Relaxed structures: MgLaPd2Al

Films of MgLaPd2Al with (100) faces were cut to different thicknesses. Each has the bulk's composition, and bare surfaces. Indices refer to the conventional cell of the ordered crystal (P4/nmm). The in-plane lattice was held at the bulk's, and all atoms relaxed.

MgLaPd2Al (P4/nmm), relaxed in PBEsol:
{"group": "P4/nmm", "origin": 2, "cell": {"a": 4.269, "c": 11.078}, "sites": [["Al", "2c", 0.25, 0.25, 0.3842], ["La", "2c", 0.25, 0.25, 0.7362], ["Mg", "2a", 0.25, 0.75, 0], ["Pd", "2b", 0.25, 0.75, 0.5], ["Pd", "2c", 0.25, 0.25, 0.1558]]}

MgLaPd2Al (P4/nmm), relaxed in r2SCAN+rVV10:
{"group": "P4/nmm", "origin": 2, "cell": {"a": 4.301, "c": 11.08}, "sites": [["Al", "2c", 0.25, 0.25, 0.3856], ["La", "2c", 0.25, 0.25, 0.7362], ["Mg", "2a", 0.25, 0.75, 0], ["Pd", "2b", 0.25, 0.75, 0.5], ["Pd", "2c", 0.25, 0.25, 0.1548]]}

The (100) surface of MgLaPd2Al (P4/nmm), 6.4 Å film, relaxed in r2SCAN:
15
Lattice="4.3195 0 0 0 11.1124 0 0 0 17.2692" pbc="T T F"
Al 0 4.298 6.366
Mg 2.16 0.128 6.451
Pd 0 1.811 6.643
Pd 2.16 5.462 6.626
La 0 8.051 6.673
La 2.16 2.925 8.635
Pd 0 5.593 8.635
Al 2.16 6.818 8.635
Pd 2.16 9.359 8.635
Mg 0 11.104 8.635
Pd 0 1.811 10.626
Pd 2.16 5.462 10.643
La 0 8.051 10.596
Mg 2.16 0.128 10.818
Al 0 4.298 10.903

The (100) surface of MgLaPd2Al (P4/nmm), 6.4 Å film, relaxed in PBEsol:
15
Lattice="4.2693 0 0 0 11.0777 0 0 0 17.2692" pbc="T T F"
Al 0 4.279 6.37
Mg 2.135 0.13 6.453
Pd 2.135 5.476 6.623
Pd 0 1.817 6.699
La 0 8.005 6.685
La 2.135 2.931 8.635
Pd 0 5.565 8.635
Al 2.135 6.803 8.635
Pd 2.135 9.309 8.635
Mg 0 11.041 8.635
Pd 0 1.817 10.57
Pd 2.135 5.476 10.646
La 0 8.005 10.584
Mg 2.135 0.13 10.817
Al 0 4.279 10.899

The (100) surface of MgLaPd2Al (P4/nmm), 6.4 Å film, relaxed in r2SCAN+rVV10:
15
Lattice="4.3013 0 0 0 11.0765 0 0 0 17.2692" pbc="T T F"
Al 0 4.292 6.34
Mg 2.151 0.128 6.447
Pd 2.151 5.457 6.621
Pd 0 1.813 6.657
La 0 8.006 6.659
La 2.151 2.927 8.635
Pd 0 5.561 8.635
Al 2.151 6.794 8.635
Pd 2.151 9.323 8.635
Mg 0 11.062 8.635
Pd 0 1.813 10.613
Pd 2.151 5.457 10.648
La 0 8.006 10.61
Mg 2.151 0.128 10.823
Al 0 4.292 10.929

The (100) surface of MgLaPd2Al (P4/nmm), 8.5 Å film, relaxed in r2SCAN:
20
Lattice="4.3195 0 0 0 11.1124 0 0 0 19.4039" pbc="T T F"
Al 0 4.377 6.299
Mg 2.16 0.178 6.39
Pd 0 1.87 6.614
La 0 7.972 6.637
Pd 2.16 5.54 6.664
Pd 2.16 9.424 8.381
La 2.16 2.957 8.495
Mg 0 0.041 8.62
Pd 0 5.625 8.617
Al 2.16 6.886 8.733
Al 0 4.226 10.67
Pd 2.16 5.487 10.787
Mg 2.16 11.071 10.784
La 0 8.156 10.908
Pd 0 1.688 11.023
Pd 0 5.572 12.74
La 2.16 3.14 12.767
Pd 2.16 9.242 12.79
Mg 0 10.935 13.014
Al 2.16 6.735 13.105

The (100) surface of MgLaPd2Al (P4/nmm), 8.5 Å film, relaxed in PBEsol:
20
Lattice="4.2693 0 0 0 11.0777 0 0 0 19.4039" pbc="T T F"
Al 0 4.387 6.321
Mg 2.135 0.195 6.385
Pd 0 1.896 6.642
Pd 2.135 5.585 6.708
La 0 7.962 6.687
Pd 2.135 9.411 8.391
La 2.135 2.959 8.474
Mg 0 0.058 8.629
Pd 0 5.625 8.63
Al 2.135 6.914 8.784
Al 0 4.164 10.62
Pd 2.135 5.452 10.773
Mg 2.135 11.02 10.775
La 0 8.119 10.93
Pd 0 1.667 11.012
La 2.135 3.115 12.716
Pd 0 5.492 12.696
Pd 2.135 9.182 12.761
Mg 0 10.882 13.019
Al 2.135 6.69 13.082

The (100) surface of MgLaPd2Al (P4/nmm), 8.5 Å film, relaxed in r2SCAN+rVV10:
20
Lattice="4.3013 0 0 0 11.0765 0 0 0 19.4039" pbc="T T F"
Al 0 4.367 6.297
Mg 2.151 0.177 6.382
Pd 0 1.867 6.622
La 0 7.948 6.639
Pd 2.151 5.532 6.679
Pd 2.151 9.401 8.389
La 2.151 2.945 8.498
Mg 0 0.043 8.622
Pd 0 5.607 8.622
Al 2.151 6.876 8.743
Al 0 4.201 10.661
Pd 2.151 5.47 10.782
Mg 2.151 11.034 10.782
La 0 8.131 10.906
Pd 0 1.676 11.015
Pd 0 5.545 12.725
La 2.151 3.128 12.765
Pd 2.151 9.209 12.782
Mg 0 10.9 13.022
Al 2.151 6.709 13.107

The (100) surface of MgLaPd2Al (P4/nmm), 10.7 Å film, relaxed in r2SCAN:
25
Lattice="4.3195 0 0 0 11.1124 0 0 0 21.5385" pbc="T T F"
Mg 2.16 0.176 6.353
Al 0 4.379 6.406
Pd 0 1.872 6.623
La 0 7.882 6.642
Pd 2.16 5.522 6.771
Pd 2.16 9.397 8.34
Mg 0 11.091 8.528
La 2.16 2.901 8.572
Pd 0 5.604 8.735
Al 2.16 6.892 8.81
Pd 0 1.582 10.769
Al 0 4.135 10.769
Pd 2.16 5.431 10.769
La 0 8.345 10.769
Mg 2.16 11.05 10.769
Al 2.16 6.892 12.729
Pd 0 5.604 12.804
La 2.16 2.901 12.967
Mg 0 11.091 13.01
Pd 2.16 9.397 13.199
Pd 2.16 5.522 14.767
Pd 0 1.872 14.916
La 0 7.882 14.896
Al 0 4.379 15.133
Mg 2.16 0.176 15.186

The (100) surface of MgLaPd2Al (P4/nmm), 10.7 Å film, relaxed in PBEsol:
25
Lattice="4.2693 0 0 0 11.0777 0 0 0 21.5385" pbc="T T F"
Mg 2.135 0.188 6.363
Al 0 4.369 6.446
Pd 0 1.882 6.67
La 0 7.844 6.709
Pd 2.135 5.538 6.836
Pd 2.135 9.361 8.358
Mg 0 11.052 8.542
La 2.135 2.881 8.585
Pd 0 5.583 8.777
Al 2.135 6.895 8.877
Pd 0 1.559 10.769
Al 0 4.065 10.769
Pd 2.135 5.368 10.769
La 0 8.344 10.769
Mg 2.135 11.009 10.769
Al 2.135 6.895 12.661
Pd 0 5.583 12.761
La 2.135 2.881 12.953
Mg 0 11.052 12.997
Pd 2.135 9.361 13.181
Pd 2.135 5.538 14.703
La 0 7.844 14.83
Pd 0 1.882 14.868
Al 0 4.369 15.093
Mg 2.135 0.188 15.176

The (100) surface of MgLaPd2Al (P4/nmm), 10.7 Å film, relaxed in r2SCAN+rVV10:
25
Lattice="4.3013 0 0 0 11.0765 0 0 0 21.5385" pbc="T T F"
Mg 2.151 0.175 6.35
Al 0 4.365 6.401
Pd 0 1.866 6.637
La 0 7.857 6.646
Pd 2.151 5.509 6.786
Pd 2.151 9.369 8.349
Mg 0 11.054 8.534
La 2.151 2.89 8.579
Pd 0 5.581 8.741
Al 2.151 6.876 8.821
Pd 0 1.573 10.769
Al 0 4.114 10.769
Pd 2.151 5.411 10.769
La 0 8.321 10.769
Mg 2.151 11.011 10.769
Al 2.151 6.876 12.718
Pd 0 5.581 12.798
La 2.151 2.89 12.96
Mg 0 11.054 13.004
Pd 2.151 9.369 13.19
Pd 2.151 5.509 14.752
Pd 0 1.866 14.901
La 0 7.857 14.893
Al 0 4.365 15.138
Mg 2.151 0.175 15.189

The (100) surface of MgLaPd2Al (P4/nmm), 12.8 Å film, relaxed in r2SCAN:
30
Lattice="4.3195 0 0 0 11.1124 0 0 0 23.6731" pbc="T T F"
Mg 2.16 0.294 6.314
Al 0 4.502 6.374
Pd 0 1.986 6.595
La 0 7.968 6.655
Pd 2.16 5.641 6.786
Pd 2.16 9.464 8.28
Mg 0 0.033 8.463
La 2.16 3.022 8.528
Pd 0 5.689 8.757
Al 2.16 6.974 8.857
Pd 0 1.628 10.701
Mg 2.16 11.073 10.665
Al 0 4.206 10.78
Pd 2.16 5.521 10.831
La 0 8.33 10.882
La 2.16 2.782 12.791
Pd 0 5.591 12.842
Al 2.16 6.906 12.893
Mg 0 0.039 13.008
Pd 2.16 9.484 12.972
Al 0 4.138 14.816
Pd 2.16 5.424 14.916
La 0 8.09 15.145
Mg 2.16 11.079 15.21
Pd 0 1.648 15.393
Pd 0 5.471 16.887
La 2.16 3.144 17.018
Pd 2.16 9.127 17.078
Al 2.16 6.61 17.299
Mg 0 10.819 17.359

The (100) surface of MgLaPd2Al (P4/nmm), 12.8 Å film, relaxed in PBEsol:
30
Lattice="4.2693 0 0 0 11.0777 0 0 0 23.6731" pbc="T T F"
Mg 2.135 0.322 6.34
Al 0 4.501 6.447
Pd 0 2.008 6.674
La 0 7.93 6.728
Pd 2.135 5.668 6.878
Pd 2.135 9.433 8.294
Mg 0 0.026 8.485
La 2.135 3.017 8.572
Pd 0 5.683 8.824
Al 2.135 6.996 8.946
Pd 0 1.618 10.695
Mg 2.135 11.026 10.669
Al 0 4.155 10.802
Pd 2.135 5.486 10.858
La 0 8.34 10.912
La 2.135 2.737 12.761
Pd 0 5.591 12.815
Al 2.135 6.923 12.872
Mg 0 0.051 13.004
Pd 2.135 9.46 12.978
Al 0 4.082 14.727
Pd 2.135 5.395 14.849
La 0 8.061 15.101
Mg 2.135 11.052 15.188
Pd 0 1.644 15.379
Pd 0 5.41 16.795
La 2.135 3.148 16.945
Pd 2.135 9.07 16.999
Al 2.135 6.577 17.226
Mg 0 10.755 17.333

The (100) surface of MgLaPd2Al (P4/nmm), 12.8 Å film, relaxed in r2SCAN+rVV10:
30
Lattice="4.3013 0 0 0 11.0765 0 0 0 23.6731" pbc="T T F"
Mg 2.151 0.293 6.315
Al 0 4.488 6.379
Pd 0 1.98 6.617
La 0 7.944 6.662
Pd 2.151 5.629 6.807
Pd 2.151 9.437 8.295
Mg 0 0.032 8.473
La 2.151 3.012 8.541
Pd 0 5.669 8.769
Al 2.151 6.961 8.873
Pd 0 1.62 10.7
Mg 2.151 11.034 10.669
Al 0 4.186 10.785
Pd 2.151 5.503 10.835
La 0 8.308 10.887
La 2.151 2.768 12.786
Pd 0 5.574 12.838
Al 2.151 6.891 12.888
Mg 0 0.043 13.004
Pd 2.151 9.457 12.973
Al 0 4.116 14.8
Pd 2.151 5.408 14.904
La 0 8.064 15.132
Mg 2.151 11.045 15.2
Pd 0 1.639 15.379
Pd 0 5.447 16.866
La 2.151 3.133 17.011
Pd 2.151 9.096 17.056
Al 2.151 6.589 17.294
Mg 0 10.784 17.358
